Relaxed surfaces of SiZr4N2B2 (P-6m2)

Miller indices refer to the conventional cell with roughly a = 3.2 Å, c = 12.9 Å. A slab's termination, or an adsorbate's site, needn't be the most stable one. Unless it was free, the lattice is the bulk crystal's, which may come from another functional.

A (0001) slab with B2Zr2 beyond the crystal's formula (B4N2SiZr6), relaxed in r2SCAN:
13
Lattice="3.2106 0 0 -1.6053 2.7805 0 0 0 31.5763" pbc="T T F"
Zr 0 0 7.587
B 1.605 0.927 9.245
B 0 1.854 9.271
Zr 0 0 11.03
N 1.605 0.927 12.428
Zr 0 1.854 13.697
Si 0 0 15.788
Zr 0 1.854 17.88
N 1.605 0.927 19.148
Zr 0 0 20.546
B 1.605 0.927 22.332
B 0 1.854 22.305
Zr 0 0 23.989
